Relaxed crystal structures

TaVO4F2 (P1), relaxed in r2SCAN:
{"group": "P1", "cell": {"a": 5.311, "b": 5.706, "c": 6.779, "alpha": 50.9, "beta": 52.09, "gamma": 58.53}, "sites": [["Ta", "1a", 0, 0, 0], ["V", "1a", 0.4526, 0.5309, 0.654], ["O", "1a", 0.7287, 0.6864, 0.3113], ["O", "1a", 0.1896, 0.8182, 0.7491], ["O", "1a", 0.6539, 0.2769, 0.8625], ["O", "1a", 0.2376, 0.3377, 0.7084], ["F", "1a", 0.8271, 0.1324, 0.2627], ["F", "1a", 0.3623, 0.7349, 0.0836]]}

TaNbO4F2 (P1), relaxed in r2SCAN:
{"group": "P1", "cell": {"a": 5.426, "b": 5.499, "c": 5.559, "alpha": 59.64, "beta": 59.36, "gamma": 61.64}, "sites": [["Ta", "1a", 0, 0, 0], ["Nb", "1a", 0.4959, 0.4989, 0.5616], ["O", "1a", 0.7646, 0.7341, 0.3143], ["O", "1a", 0.2011, 0.7482, 0.7712], ["O", "1a", 0.6982, 0.248, 0.8328], ["O", "1a", 0.2645, 0.241, 0.7135], ["F", "1a", 0.816, 0.2375, 0.2705], ["F", "1a", 0.3062, 0.7512, 0.2177]]}

TaVO3F4 (Cc), relaxed in r2SCAN:
{"group": "Cc", "cell": {"a": 7.347, "b": 7.9, "c": 9.885, "beta": 106.58}, "sites": [["Ta", "4a", 0, -0.0075, 0], ["V", "4a", 0.6625, 0.883, 0.1917], ["O", "4a", 0.7773, -0.0387, 0.0808], ["O", "4a", 0.0683, 0.1945, 0.1252], ["O", "4a", 0.8195, 0.8585, 0.3524], ["F", "4a", 0.9162, 0.816, 0.8698], ["F", "4a", 0.2037, 0.0391, 0.9292], ["F", "4a", 0.1355, 0.8414, 0.1357], ["F", "4a", 0.4886, 0.0221, 0.2049]]}

CrTaO4F3 (Cc), relaxed in r2SCAN:
{"group": "Cc", "cell": {"a": 7.255, "b": 7.948, "c": 9.78, "beta": 106.49}, "sites": [["Ta", "4a", 0, -0.0059, 0], ["Cr", "4a", 0.664, 0.8872, 0.1857], ["O", "4a", 0.7598, -0.0175, 0.0709], ["O", "4a", 0.0714, 0.2009, 0.1156], ["O", "4a", 0.8348, 0.8598, 0.3399], ["F", "4a", 0.9055, 0.8132, 0.8773], ["F", "4a", 0.2165, 0.0092, 0.9351], ["F", "4a", 0.1147, 0.8516, 0.1509], ["O", "4a", 0.5032, 0.0008, 0.2115]]}

TiTaO3F3 (R3), relaxed in r2SCAN:
{"group": "R3", "cell": {"a": 5.395, "c": 13.488}, "sites": [["Ta", "3a", 0, 0, -0.011], ["Ti", "3a", 0, 0, 0.5175], ["O", "9b", 0.5541, -0.0038, 0.2523], ["F", "9b", 0.4503, -0.0007, 0.7536]]}

TaVO3F4 (P3m1), relaxed in r2SCAN:
{"group": "P3m1", "cell": {"a": 5.584, "c": 4.963}, "sites": [["Ta", "1a", 0, 0, 0], ["V", "1b", "1/3", "2/3", 0.3536], ["O", "3d", 0.1687, 0.8313, 0.2416], ["F", "1b", "1/3", "2/3", 0.7003], ["F", "3d", 0.8398, 0.1602, 0.7913]]}

TaVO3F4 (Pm), relaxed in r2SCAN:
{"group": "Pm", "cell": {"a": 5.166, "b": 5.395, "c": 5.816, "beta": 127.43}, "sites": [["Ta", "1a", 0, 0, 0], ["V", "1b", 0.53, 0.5, 0.0916], ["O", "2c", 0.2724, 0.2578, 0.056], ["O", "1b", 0.832, 0.5, 0.4172], ["F", "2c", 0.658, 0.2724, -0.08], ["F", "1a", 0.0721, 0, 0.3572], ["F", "1a", 0.7222, 0, 0.595]]}
